Relaxed structures from a DFT study of Al on Hf's site next to C on O's site in HfZrO4 (Pc)

They can include metastable forms and reference structures, such as a clean host or a free molecule. Learned potentials proposed many of the starting structures, and made any amorphous part.

A periodic cell (AlCHf23O95Zr24, charge +3), relaxed in HSE06:
144
Lattice="-5.2703 -10.0914 5.0721 -5.2277 5.0457 -10.1443 5.2845 -5.0457 -10.1443" pbc="T T T"
Zr -0.107 -1.18 -17.746
O -1.366 -4.853 -16.461
O -1.369 0.198 -16.479
O -0.656 -2.148 -15.897
Hf -2.426 -6.225 -15.21
Hf 0.196 -3.866 -15.212
Hf -2.413 -1.181 -15.19
O -1.167 -4.871 -13.953
O -1.159 0.227 -13.96
O -3.787 -5.23 -13.935
O -3.771 -0.162 -13.933
O -4.52 -7.919 -13.411
O -1.882 -7.233 -13.387
O -4.474 -2.849 -13.398
O -1.821 -2.18 -13.383
O 0.738 -2.888 -13.337
Zr -0.053 -1.105 -12.834
Zr -2.758 -8.936 -12.711
Zr -0.123 -6.256 -12.746
Zr -5.366 -6.234 -12.653
Zr -2.73 -3.868 -12.673
Zr 2.507 -3.924 -12.74
Zr -2.743 1.18 -12.638
O -3.99 -10.275 -11.42
O -1.352 -9.845 -11.401
O 1.292 -5.297 -11.446
O -4.012 -5.208 -11.387
O -1.378 -4.906 -11.405
O 3.852 -4.822 -11.402
O -4.038 -0.17 -11.377
O -1.333 -0.168 -11.368
O -3.301 -7.912 -10.891
O -5.951 -7.228 -10.865
O -3.193 -2.849 -10.864
O -5.927 -2.191 -10.875
O -3.312 2.148 -10.849
O -0.58 -7.075 -10.712
O 1.747 -2.708 -10.663
Hf -2.398 -11.251 -10.154
Hf -5.04 -8.889 -10.174
Hf 2.851 -6.246 -10.15
Al 0.025 -4.871 -10.198
Hf 0.215 -8.91 -10.119
Hf -2.501 -6.251 -10.111
Hf -5.055 -3.863 -10.131
Hf -5.096 1.193 -10.133
Hf -2.595 -1.132 -10.022
C 0.819 -3.109 -9.884
O -3.818 -10.27 -8.905
O -1.192 -9.931 -8.871
O 1.383 -5.308 -8.894
O -3.813 -5.213 -8.864
O -1.179 -4.969 -8.866
O -6.425 -4.863 -8.88
O 4.053 -4.864 -8.878
O -6.449 0.178 -8.864
O -1.219 0.218 -8.863
O -3.855 -0.134 -8.835
O 0.834 -2.663 -8.67
O -4.52 -7.914 -8.369
O -7.176 -7.241 -8.365
O -4.468 -2.808 -8.392
O -1.812 -2.199 -8.407
O -1.935 -12.28 -8.317
O 0.705 -7.968 -8.274
O -1.93 -7.253 -8.298
O 3.356 -7.227 -8.331
O -7.155 -2.188 -8.334
O -4.546 2.194 -8.325
Zr -0.147 -11.272 -7.593
Zr -2.764 -8.909 -7.595
Zr 2.491 -8.923 -7.607
Zr -5.409 -6.244 -7.614
Zr -8.023 -3.867 -7.594
Zr -2.734 -3.871 -7.621
Zr 2.546 -3.91 -7.596
Zr -5.416 -1.189 -7.574
Zr -0.182 -1.071 -7.557
Zr -2.787 1.248 -7.566
Zr -0.147 -6.286 -7.538
O -4.006 -10.326 -6.331
O 1.248 -10.291 -6.32
O -1.342 -9.841 -6.318
O -4.025 -5.252 -6.34
O -9.289 -5.238 -6.335
O 1.248 -5.207 -6.334
O -6.652 -4.897 -6.335
O -1.393 -4.859 -6.328
O -4.033 -0.174 -6.324
O -1.402 0.184 -6.334
O -6.018 -7.343 -5.865
O 1.871 -2.803 -5.935
O -0.72 -2.201 -5.855
O -0.795 -12.277 -5.793
O -3.334 -7.925 -5.78
O 1.94 -7.892 -5.787
O -8.616 -2.859 -5.789
O -3.345 -2.858 -5.841
O -5.978 -2.205 -5.792
O -3.337 2.192 -5.758
O -0.694 -7.212 -5.728
Hf 0.175 -13.952 -5.077
Hf 0.24 -8.896 -5.056
Hf -7.713 -6.23 -5.072
Hf -2.45 -6.217 -5.061
Hf -5.066 -3.893 -5.087
Hf 0.189 -3.868 -5.067
Hf -2.458 -1.2 -5.087
Hf -2.337 -11.095 -4.991
Hf -5.05 -8.922 -5.049
O -3.812 -10.21 -3.773
O -1.167 -9.873 -3.775
O -9.104 -5.235 -3.827
O -3.821 -5.218 -3.809
O -6.457 -4.869 -3.824
O -1.187 -4.854 -3.805
O -3.836 -0.191 -3.831
O -1.223 0.186 -3.812
O -1.893 -12.274 -3.262
O -4.564 -7.886 -3.276
O -4.539 -2.882 -3.277
O 0.747 -2.858 -3.284
O -1.91 -2.18 -3.287
O -7.194 -7.186 -3.248
O -1.926 -7.196 -3.239
Zr -2.782 -8.852 -2.478
Zr -5.399 -6.197 -2.53
Zr -0.152 -6.221 -2.534
Zr -2.771 -3.871 -2.527
Zr -0.145 -1.178 -2.548
O -1.425 -9.91 -1.251
O -4.027 -5.229 -1.26
O -1.402 -4.853 -1.253
O -4.063 -10.234 -1.239
O -3.357 -7.882 -0.698
O -5.987 -7.22 -0.728
O -3.325 -2.89 -0.694
O -0.709 -2.169 -0.743
Hf -2.472 -11.262 -0.005
Hf -5.087 -8.881 0.033
Hf -2.448 -6.204 0.011
O -3.841 -10.263 1.268
O -3.846 -5.236 1.264
O -4.576 -7.916 1.832

A periodic cell (AlCHf23O95Zr24, net moment 1 μB), relaxed in HSE06:
144
Lattice="-5.2703 -10.0914 5.0721 -5.2277 5.0457 -10.1443 5.2845 -5.0457 -10.1443" pbc="T T T"
Zr -0.11 -1.18 -17.746
O -1.37 -4.867 -16.482
O -1.372 0.17 -16.477
O -0.675 -2.2 -15.95
Hf -2.413 -6.23 -15.218
Hf 0.214 -3.864 -15.199
Hf -2.411 -1.197 -15.211
O -3.8 -5.225 -14.003
O -1.174 -4.869 -13.952
O -3.766 -0.162 -13.955
O -1.159 0.176 -13.942
O -4.445 -2.851 -13.572
O -4.523 -7.908 -13.395
O -1.894 -7.216 -13.403
O 0.74 -2.871 -13.407
O -1.869 -2.198 -13.429
Zr -2.762 -8.891 -12.662
Zr -0.121 -6.231 -12.681
Zr -2.794 -3.919 -12.714
Zr 2.504 -3.862 -12.665
Zr -0.136 -1.191 -12.674
Zr -2.747 1.206 -12.67
Zr -5.374 -6.187 -12.609
O -3.881 -5.313 -11.479
O -4.009 -10.289 -11.402
O -1.381 -9.906 -11.408
O 1.25 -5.242 -11.401
O 3.87 -4.872 -11.401
O -1.361 -4.808 -11.401
O -3.997 -0.09 -11.415
O -1.365 0.214 -11.398
O -3.557 -2.62 -11.044
O -0.702 -7.209 -10.878
O 1.899 -2.846 -10.884
C -5.012 -2.611 -10.904
O -0.781 -2.201 -10.866
O -3.323 2.223 -10.853
O -3.3 -7.937 -10.828
O -5.94 -7.266 -10.839
Hf 0.173 -8.893 -10.162
Hf -2.456 -6.182 -10.174
Hf -2.425 -11.259 -10.147
Hf -5.05 -8.932 -10.136
Hf 2.821 -6.223 -10.147
Hf 0.187 -3.873 -10.145
Hf -2.412 -1.096 -10.137
Hf -5.059 1.177 -10.134
Al -5.094 -3.925 -9.491
O -3.8 -10.284 -8.87
O -1.183 -9.907 -8.886
O 1.443 -5.222 -8.886
O -3.844 -5.149 -8.901
O -6.444 -4.873 -8.864
O -1.195 -4.863 -8.871
O 4.08 -4.884 -8.884
O -3.828 -0.192 -8.862
O -6.459 0.193 -8.875
O -1.191 0.194 -8.874
O -1.9 -12.284 -8.358
O 0.706 -7.913 -8.357
O 3.351 -7.219 -8.351
O -7.11 -2.199 -8.386
O -1.942 -2.174 -8.363
O -4.54 -7.924 -8.315
O -7.154 -7.209 -8.309
O -1.937 -7.206 -8.335
O 0.7 -2.868 -8.341
O -4.54 2.172 -8.335
O -4.549 -2.926 -8.082
Zr -0.16 -11.28 -7.611
Zr -2.764 -8.904 -7.606
Zr 2.487 -8.886 -7.611
Zr -5.395 -6.268 -7.559
Zr -0.149 -6.234 -7.609
Zr -8.026 -3.87 -7.601
Zr 2.49 -3.864 -7.611
Zr -5.403 -1.152 -7.575
Zr -0.144 -1.181 -7.596
Zr -2.771 1.194 -7.584
Zr -2.722 -3.856 -7.545
O 1.235 -10.289 -6.37
O -1.404 -9.927 -6.351
O -4.032 -10.282 -6.324
O -3.999 -5.255 -6.315
O -9.289 -5.216 -6.323
O 1.225 -5.236 -6.333
O -6.648 -4.857 -6.326
O -1.379 -4.877 -6.31
O -4.026 -0.184 -6.313
O -1.414 0.183 -6.327
O 1.929 -7.899 -5.858
O -0.722 -12.302 -5.832
O -3.324 -7.912 -5.774
O -0.717 -7.251 -5.822
O -5.955 -7.228 -5.764
O -8.591 -2.855 -5.805
O 1.913 -2.851 -5.821
O -5.955 -2.177 -5.76
O -0.718 -2.204 -5.817
O -3.33 2.19 -5.789
O -3.292 -2.883 -5.713
Hf -2.439 -11.276 -5.061
Hf -5.044 -8.915 -5.056
Hf 0.187 -8.938 -5.116
Hf -7.699 -6.201 -5.053
Hf -5.051 -3.87 -5.068
Hf 0.19 -3.874 -5.073
Hf 0.181 -13.946 -5.045
Hf -2.42 -6.234 -5.038
Hf -2.435 -1.174 -5.048
O -3.824 -10.287 -3.799
O -1.178 -9.914 -3.832
O -9.075 -5.22 -3.796
O -3.808 -5.236 -3.786
O -6.439 -4.857 -3.804
O -1.19 -4.84 -3.793
O -3.816 -0.176 -3.794
O -1.171 0.182 -3.807
O -1.913 -12.312 -3.312
O -4.536 -7.913 -3.254
O 0.725 -2.847 -3.289
O -7.183 -7.214 -3.246
O -1.857 -7.237 -3.237
O -4.537 -2.881 -3.238
O -1.917 -2.171 -3.244
Zr -0.05 -6.259 -2.576
Zr -2.743 -8.933 -2.532
Zr -5.404 -6.226 -2.541
Zr -2.755 -3.886 -2.519
Zr -0.146 -1.183 -2.527
O -1.542 -10.078 -1.352
O -4.096 -10.251 -1.251
O -4.053 -5.226 -1.253
O -1.403 -5.036 -1.239
O -0.743 -2.234 -0.754
O -3.222 -7.902 -0.711
O -5.947 -7.231 -0.723
O -3.335 -2.884 -0.708
Hf -2.465 -11.281 -0.003
Hf -5.076 -8.911 0.005
Hf -2.538 -6.177 0.066
O -3.827 -10.263 1.275
O -3.857 -5.215 1.255
O -4.524 -7.885 1.779

A periodic cell (AlCHf23O95Zr24, charge -3), relaxed in HSE06:
144
Lattice="-5.2703 -10.0914 5.0721 -5.2277 5.0457 -10.1443 5.2845 -5.0457 -10.1443" pbc="T T T"
Zr -0.118 -1.238 -17.693
O -1.524 -5.049 -16.713
O -1.375 0.148 -16.453
O -0.646 -2.241 -15.855
Hf -2.352 -6.131 -15.185
Hf -2.382 -1.238 -15.185
Al 0.286 -3.588 -14.9
C -1.137 -4.728 -14.081
O -3.888 -5.294 -13.966
O -3.792 -0.164 -13.979
O -1.16 0.225 -13.938
O -4.491 -2.85 -13.472
O -4.541 -7.943 -13.372
O -1.878 -7.27 -13.421
O 0.806 -2.751 -13.344
O -1.915 -2.063 -13.32
Zr -0.157 -6.093 -12.782
Zr -2.659 -3.925 -12.784
Zr -2.746 -8.902 -12.671
Zr -5.372 -6.217 -12.682
Zr 2.536 -3.857 -12.657
Zr -2.75 1.174 -12.694
Zr -0.137 -1.139 -12.647
O -4.019 -10.298 -11.384
O -1.405 -9.932 -11.4
O -3.986 -5.243 -11.411
O 1.27 -5.209 -11.408
O -1.365 -4.853 -11.374
O 3.895 -4.858 -11.385
O -4.008 -0.19 -11.439
O -1.387 0.213 -11.381
O -3.325 -7.911 -10.857
O -5.946 -7.241 -10.857
O -0.722 -7.245 -10.856
O -5.944 -2.202 -10.931
O -3.319 2.188 -10.887
O -3.307 -2.852 -10.801
O 1.949 -2.856 -10.823
O -0.665 -2.164 -10.825
Hf 0.175 -8.896 -10.161
Hf -2.414 -6.218 -10.155
Hf -5.053 1.162 -10.178
Hf -2.455 -11.3 -10.128
Hf -5.051 -8.916 -10.14
Hf 2.833 -6.221 -10.141
Hf -5.016 -3.853 -10.148
Hf 0.21 -3.875 -10.145
Hf -2.427 -1.186 -10.137
O -6.429 0.179 -8.974
O -3.799 -10.243 -8.868
O -1.185 -9.902 -8.878
O -3.795 -5.233 -8.873
O 1.456 -5.224 -8.88
O -6.4 -4.887 -8.884
O -1.168 -4.863 -8.873
O 4.082 -4.884 -8.85
O -3.811 -0.159 -8.918
O -1.18 0.177 -8.851
O 0.688 -7.907 -8.37
O -7.153 -2.226 -8.449
O -4.545 2.171 -8.354
O -1.886 -12.257 -8.333
O -4.545 -7.911 -8.326
O -7.167 -7.22 -8.326
O -1.927 -7.209 -8.322
O 3.344 -7.226 -8.329
O -4.533 -2.878 -8.331
O 0.723 -2.877 -8.312
O -1.905 -2.168 -8.316
Zr -0.134 -11.263 -7.605
Zr -2.768 -8.894 -7.597
Zr 2.473 -8.933 -7.628
Zr -5.397 -6.22 -7.599
Zr -0.135 -6.227 -7.608
Zr -2.778 -3.852 -7.605
Zr 2.501 -3.876 -7.593
Zr -8.003 -3.817 -7.563
Zr -0.141 -1.184 -7.589
Zr -5.404 -1.15 -7.588
Zr -2.837 1.143 -7.539
O 1.159 -10.224 -6.352
O -3.949 -0.307 -6.392
O -4.027 -10.26 -6.309
O -1.427 -9.911 -6.33
O -9.285 -5.257 -6.312
O -4.029 -5.232 -6.332
O 1.223 -5.217 -6.348
O -6.669 -4.904 -6.331
O -1.396 -4.86 -6.346
O -1.371 0.208 -6.309
O -5.997 -2.278 -5.883
O -0.715 -12.281 -5.783
O -3.346 -7.895 -5.783
O 1.898 -7.88 -5.84
O -5.961 -7.239 -5.766
O -0.726 -7.236 -5.815
O -8.621 -2.876 -5.804
O -3.3 -2.895 -5.769
O 1.938 -2.853 -5.787
O -0.699 -2.175 -5.789
O -3.423 2.133 -5.706
Hf 0.204 -13.962 -5.054
Hf -2.444 -11.266 -5.058
Hf 0.172 -8.914 -5.074
Hf -7.709 -6.238 -5.051
Hf -2.449 -6.205 -5.082
Hf -5.069 -3.852 -5.062
Hf 0.188 -3.865 -5.088
Hf -2.479 -1.139 -5.073
Hf -5.085 -8.917 -5.046
O -3.827 -10.276 -3.788
O -1.221 -9.895 -3.803
O -9.069 -5.233 -3.787
O -3.82 -5.242 -3.801
O -6.439 -4.887 -3.801
O -1.19 -4.865 -3.838
O -3.726 -0.075 -3.806
O -1.145 0.181 -3.789
O -1.923 -12.266 -3.251
O -4.555 -7.921 -3.254
O -1.92 -7.228 -3.29
O 0.711 -2.865 -3.275
O -4.523 -2.832 -3.326
O -7.203 -7.241 -3.223
O -1.911 -2.164 -3.249
Zr -0.14 -6.238 -2.573
Zr -2.807 -3.834 -2.555
Zr -2.778 -8.906 -2.531
Zr -5.429 -6.241 -2.523
Zr -0.137 -1.182 -2.528
O -1.4 -9.908 -1.263
O -4.06 -5.215 -1.277
O -1.408 -4.861 -1.319
O -4.021 -10.28 -1.246
O -3.365 -7.885 -0.757
O -6.001 -7.246 -0.706
O -3.343 -2.862 -0.718
O -0.723 -2.192 -0.725
Hf -2.438 -11.255 0.015
Hf -5.068 -8.918 0.014
Hf -2.442 -6.208 -0.034
O -3.84 -5.245 1.244
O -3.801 -10.249 1.283
O -4.563 -7.904 1.807

A periodic cell (AlCHf23O95Zr24, charge +3), relaxed in DD-r2SCAN (20.5% exact exchange):
144
Lattice="-5.2573 -10.0683 5.0593 -5.2122 5.0342 -10.1186 5.2723 -5.0342 -10.1186" pbc="T T T"
Zr -0.101 -1.179 -17.701
O -1.35 -4.841 -16.42
O -1.354 0.199 -16.436
O -0.646 -2.141 -15.841
Hf -2.415 -6.212 -15.172
Hf 0.2 -3.863 -15.174
Hf -2.404 -1.178 -15.153
O -3.782 -5.23 -13.902
O -1.167 -4.856 -13.922
O -3.763 -0.172 -13.899
O -1.159 0.228 -13.924
O -4.513 -7.916 -13.366
O -4.469 -2.859 -13.353
O -1.882 -7.209 -13.343
O 0.73 -2.896 -13.294
O -1.823 -2.17 -13.34
Zr -0.05 -1.111 -12.8
Zr -2.746 -8.921 -12.679
Zr -0.118 -6.243 -12.717
Zr 2.503 -3.915 -12.703
Zr -5.348 -6.221 -12.622
Zr -2.718 -3.866 -12.641
Zr -2.729 1.172 -12.603
O -3.968 -10.259 -11.391
O -1.337 -9.822 -11.372
O 1.296 -5.29 -11.414
O -3.991 -5.204 -11.358
O -1.365 -4.9 -11.378
O 3.854 -4.813 -11.373
O -4.015 -0.177 -11.348
O -1.319 -0.165 -11.333
O -3.285 -7.903 -10.849
O -5.929 -7.212 -10.824
O -3.178 -2.852 -10.824
O -5.904 -2.185 -10.833
O -3.297 2.136 -10.806
O -0.569 -7.055 -10.666
O 1.756 -2.715 -10.629
Al 0.027 -4.874 -10.173
Hf -2.39 -11.226 -10.129
Hf -5.026 -8.876 -10.148
Hf 0.218 -8.893 -10.093
Hf -2.494 -6.238 -10.085
Hf 2.848 -6.234 -10.123
Hf -5.039 -3.86 -10.106
Hf -5.078 1.183 -10.106
Hf -2.583 -1.133 -9.997
C 0.817 -3.11 -9.861
O -3.811 -10.256 -8.887
O -1.193 -9.902 -8.852
O 1.373 -5.305 -8.876
O -6.413 -4.848 -8.859
O 4.038 -4.849 -8.858
O -3.807 -5.213 -8.844
O -1.178 -4.953 -8.847
O -3.846 -0.146 -8.815
O -6.434 0.181 -8.844
O -1.218 0.219 -8.84
O 0.833 -2.674 -8.644
O -4.459 -2.816 -8.36
O -1.806 -2.192 -8.378
O -1.936 -12.242 -8.284
O -4.514 -7.911 -8.337
O -7.162 -7.218 -8.335
O -1.932 -7.227 -8.264
O 3.341 -7.202 -8.298
O -7.141 -2.175 -8.301
O -4.54 2.173 -8.29
O 0.697 -7.964 -8.242
Zr -0.142 -11.248 -7.575
Zr -2.753 -8.894 -7.577
Zr 2.488 -8.907 -7.587
Zr -5.391 -6.233 -7.595
Zr -7.997 -3.863 -7.575
Zr -2.722 -3.87 -7.602
Zr 2.54 -3.902 -7.579
Zr -5.397 -1.188 -7.555
Zr -0.144 -6.274 -7.518
Zr -0.173 -1.075 -7.537
Zr -2.774 1.239 -7.546
O -3.985 -10.313 -6.315
O 1.254 -10.274 -6.303
O -1.329 -9.82 -6.302
O -9.253 -5.234 -6.318
O -4.004 -5.248 -6.323
O 1.254 -5.201 -6.318
O -6.623 -4.885 -6.318
O -1.38 -4.849 -6.31
O -4.01 -0.181 -6.307
O -1.386 0.184 -6.315
O 1.868 -2.8 -5.912
O -0.786 -12.251 -5.767
O -3.32 -7.917 -5.751
O 1.941 -7.881 -5.759
O -5.998 -7.328 -5.839
O -8.587 -2.86 -5.76
O -3.33 -2.858 -5.813
O -5.956 -2.199 -5.763
O -0.713 -2.197 -5.827
O -0.686 -7.196 -5.699
O -3.321 2.18 -5.729
Hf 0.177 -13.927 -5.064
Hf -7.689 -6.217 -5.059
Hf -5.05 -3.89 -5.074
Hf 0.19 -3.865 -5.052
Hf -2.449 -1.197 -5.072
Hf -2.33 -11.073 -4.982
Hf -5.037 -8.911 -5.037
Hf 0.24 -8.882 -5.042
Hf -2.443 -6.206 -5.048
O -3.808 -10.202 -3.767
O -1.172 -9.846 -3.769
O -9.085 -5.234 -3.82
O -3.816 -5.217 -3.802
O -6.444 -4.856 -3.817
O -1.189 -4.84 -3.798
O -3.83 -0.2 -3.821
O -1.223 0.188 -3.804
O -4.558 -7.884 -3.258
O -4.534 -2.89 -3.257
O 0.741 -2.865 -3.265
O -1.911 -2.169 -3.267
O -1.894 -12.238 -3.246
O -7.18 -7.163 -3.229
O -1.928 -7.171 -3.22
Zr -2.772 -8.838 -2.474
Zr -5.381 -6.186 -2.523
Zr -0.148 -6.209 -2.528
Zr -2.76 -3.868 -2.521
Zr -0.142 -1.177 -2.541
O -4.007 -5.223 -1.255
O -4.042 -10.216 -1.235
O -1.411 -9.887 -1.247
O -1.389 -4.842 -1.249
O -3.343 -7.872 -0.683
O -5.966 -7.202 -0.712
O -3.31 -2.89 -0.677
O -0.701 -2.165 -0.726
Hf -2.464 -11.237 -0.006
Hf -5.073 -8.867 0.033
Hf -2.441 -6.192 0.01
O -3.836 -10.25 1.263
O -3.842 -5.235 1.259
O -4.571 -7.913 1.838

A periodic cell (AlCHf23O95Zr24, net moment 1 μB), relaxed in DD-r2SCAN (20.5% exact exchange):
144
Lattice="-5.2573 -10.0683 5.0593 -5.2122 5.0342 -10.1186 5.2723 -5.0342 -10.1186" pbc="T T T"
Zr -0.103 -1.175 -17.697
O -1.352 -4.851 -16.435
O -1.355 0.174 -16.431
O -0.664 -2.189 -15.892
Hf -2.403 -6.21 -15.174
Hf 0.217 -3.858 -15.157
Hf -2.4 -1.19 -15.169
O -3.794 -5.22 -13.961
O -1.174 -4.849 -13.915
O -3.757 -0.165 -13.92
O -1.158 0.184 -13.905
O -4.438 -2.851 -13.525
O -1.893 -7.187 -13.354
O 0.734 -2.874 -13.359
O -1.869 -2.18 -13.38
O -4.514 -7.9 -13.347
Zr -2.785 -3.905 -12.672
Zr -2.748 -8.872 -12.627
Zr -5.355 -6.171 -12.575
Zr -0.117 -6.213 -12.645
Zr 2.503 -3.853 -12.63
Zr -0.13 -1.186 -12.639
Zr -2.733 1.203 -12.635
O -3.986 -10.267 -11.369
O -1.365 -9.879 -11.375
O -3.868 -5.296 -11.437
O 1.258 -5.232 -11.368
O 3.873 -4.855 -11.367
O -1.349 -4.795 -11.367
O -3.975 -0.091 -11.382
O -1.35 0.217 -11.365
O -3.547 -2.617 -10.995
C -5.015 -2.598 -10.861
O -3.284 -7.921 -10.785
O -5.918 -7.245 -10.794
O -0.692 -7.188 -10.832
O 1.901 -2.841 -10.841
O -0.773 -2.194 -10.823
O -3.307 2.215 -10.807
Hf -2.415 -11.231 -10.118
Hf -5.033 -8.913 -10.107
Hf 0.177 -8.875 -10.132
Hf -2.445 -6.167 -10.141
Hf 2.818 -6.205 -10.118
Hf 0.191 -3.866 -10.115
Hf -2.404 -1.092 -10.109
Hf -5.042 1.173 -10.106
Al -5.074 -3.923 -9.465
O -1.183 -9.877 -8.862
O 1.436 -5.217 -8.862
O -3.836 -5.145 -8.874
O 4.066 -4.865 -8.859
O -6.443 0.198 -8.851
O -3.793 -10.267 -8.846
O -6.427 -4.855 -8.842
O -1.194 -4.844 -8.847
O -3.821 -0.199 -8.84
O -1.191 0.202 -8.85
O -1.899 -12.244 -8.323
O -4.532 -7.916 -8.281
O 0.701 -7.907 -8.321
O -7.139 -7.179 -8.273
O -1.936 -7.177 -8.298
O 3.339 -7.192 -8.316
O 0.695 -2.871 -8.307
O -7.097 -2.182 -8.347
O -1.94 -2.157 -8.328
O -4.532 2.157 -8.3
O -4.541 -2.931 -8.053
Zr -0.154 -11.252 -7.589
Zr -2.752 -8.884 -7.582
Zr 2.486 -8.867 -7.588
Zr -0.143 -6.218 -7.586
Zr -8 -3.861 -7.577
Zr 2.489 -3.855 -7.588
Zr -0.139 -1.175 -7.574
Zr -5.382 -1.15 -7.552
Zr -2.759 1.191 -7.563
Zr -5.374 -6.251 -7.536
Zr -2.709 -3.848 -7.521
O -4.01 -10.26 -6.304
O 1.244 -10.269 -6.347
O -1.389 -9.899 -6.33
O -9.252 -5.207 -6.302
O -3.976 -5.245 -6.295
O 1.234 -5.227 -6.313
O -1.363 -4.861 -6.289
O -6.617 -4.841 -6.306
O -4.003 -0.186 -6.294
O -1.399 0.188 -6.306
O -0.713 -12.268 -5.802
O 1.93 -7.884 -5.827
O -0.709 -7.23 -5.791
O -8.561 -2.851 -5.771
O 1.914 -2.846 -5.792
O -0.711 -2.194 -5.786
O -3.315 2.182 -5.758
O -3.309 -7.897 -5.743
O -5.932 -7.206 -5.732
O -3.278 -2.878 -5.684
O -5.932 -2.166 -5.727
Hf 0.19 -8.918 -5.099
Hf -5.036 -3.861 -5.051
Hf 0.194 -3.865 -5.057
Hf 0.183 -13.915 -5.029
Hf -2.429 -11.246 -5.045
Hf -5.029 -8.896 -5.038
Hf -7.676 -6.184 -5.037
Hf -2.412 -6.217 -5.023
Hf -2.426 -1.167 -5.032
O -3.818 -10.27 -3.788
O -1.18 -9.881 -3.821
O -9.056 -5.214 -3.785
O -3.803 -5.229 -3.776
O -6.427 -4.836 -3.793
O -1.19 -4.821 -3.783
O -3.811 -0.182 -3.784
O -1.173 0.191 -3.796
O -1.91 -12.272 -3.29
O 0.719 -2.848 -3.268
O -4.53 -7.905 -3.23
O -7.17 -7.184 -3.223
O -1.859 -7.208 -3.216
O -4.531 -2.884 -3.215
O -1.917 -2.153 -3.222
Zr -0.05 -6.24 -2.566
Zr -2.733 -8.912 -2.522
Zr -5.386 -6.209 -2.53
Zr -2.745 -3.875 -2.509
Zr -0.142 -1.177 -2.517
O -1.53 -10.05 -1.342
O -4.075 -10.231 -1.243
O -4.031 -5.216 -1.246
O -1.389 -5.014 -1.231
O -3.211 -7.888 -0.692
O -5.926 -7.208 -0.704
O -3.321 -2.88 -0.689
O -0.736 -2.223 -0.737
Hf -2.457 -11.25 0.002
Hf -5.061 -8.892 0.008
Hf -2.526 -6.161 0.067
O -3.821 -10.245 1.273
O -3.849 -5.211 1.253
O -4.519 -7.877 1.79
